Relaxed crystal structures

Sr2Cu3O5 (Cmmm), relaxed in r2SCAN+U:
{"group": "Cmmm", "cell": {"a": 3.926, "b": 19.421, "c": 3.46}, "sites": [["Sr", "4i", 0, 0.1016, 0], ["Cu", "2c", 0.5, 0, 0.5], ["Cu", "4j", 0, 0.3007, 0.5], ["O", "2d", 0, 0, 0.5], ["O", "4j", 0, 0.2027, 0.5], ["O", "4j", 0, 0.3998, 0.5]]}

Sr3Cu2WO9 (P-3m1), relaxed in r2SCAN+U:
{"group": "P-3m1", "cell": {"a": 5.495, "c": 6.8}, "sites": [["Sr", "1a", 0, 0, 0], ["Sr", "2d", "1/3", "2/3", 0.6911], ["W", "1b", 0, 0, 0.5], ["Cu", "2d", "1/3", "2/3", 0.1618], ["O", "3e", 0.5, 0, 0], ["O", "6i", 0.1634, 0.8366, 0.3379]]}

SrCu3Tc4O12 (Im-3), relaxed in r2SCAN+U:
{"group": "Im-3", "cell": {"a": 7.528}, "sites": [["Sr", "2a", 0, 0, 0], ["Cu", "6b", 0, 0.5, 0.5], ["Tc", "8c", 0.25, 0.25, 0.25], ["O", "24g", 0, 0.179, 0.3078]]}

CuOsO3 (C2/m), relaxed in r2SCAN+U:
{"group": "C2/m", "cell": {"a": 5.281, "b": 9.172, "c": 6.074, "beta": 107.22}, "sites": [["Cu", "4h", 0, 0.1853, 0.5], ["Os", "4g", 0, 0.3369, 0], ["O", "4i", 0.4355, 0, 0.1722], ["O", "8j", 0.8737, 0.1886, 0.1835]]}

CuOs2O6 (P42/mnm), relaxed in r2SCAN+U:
{"group": "P4_2/mnm", "cell": {"a": 4.533, "c": 9.278}, "sites": [["Cu", "2a", 0, 0, 0], ["Os", "4e", 0, 0, 0.3323], ["O", "4f", 0.3114, 0.3114, 0], ["O", "8j", 0.2925, 0.2925, 0.32]]}

CuOsO3 (R-3c), relaxed in r2SCAN+U:
{"group": "R-3c", "cell": {"a": 5.158, "c": 13.476}, "sites": [["Cu", "6a", 0, 0, 0.25], ["Os", "6b", 0, 0, 0], ["O", "18e", 0.3816, 0, 0.25]]}

Tb2CuO4 (Cmce), relaxed in r2SCAN+U:
{"group": "Cmce", "cell": {"a": 11.803, "b": 5.476, "c": 5.473}, "sites": [["Tb", "8d", 0.3476, 0, 0], ["Cu", "4a", 0, 0, 0], ["O", "8f", 0, 0.2913, 0.2093], ["O", "8e", 0.25, 0.2407, 0.25]]}

Nd2CuO4 (I4/mmm), relaxed in r2SCAN+U:
{"group": "I4/mmm", "cell": {"a": 3.956, "c": 12.24}, "sites": [["Nd", "4e", 0, 0, 0.3511], ["Cu", "2a", 0, 0, 0], ["O", "4c", 0, 0.5, 0], ["O", "4d", 0, 0.5, 0.25]]}

CuOs2O6 (Immm), relaxed in r2SCAN+U:
{"group": "Immm", "cell": {"a": 7.403, "b": 7.409, "c": 7.298}, "sites": [["Cu", "2b", 0, 0.5, 0.5], ["Cu", "2c", 0.5, 0.5, 0], ["Os", "8k", 0.25, 0.25, 0.25], ["O", "8l", 0, 0.1815, 0.307], ["O", "8m", 0.3141, 0, 0.1897], ["O", "8n", 0.1998, 0.2911, 0]]}
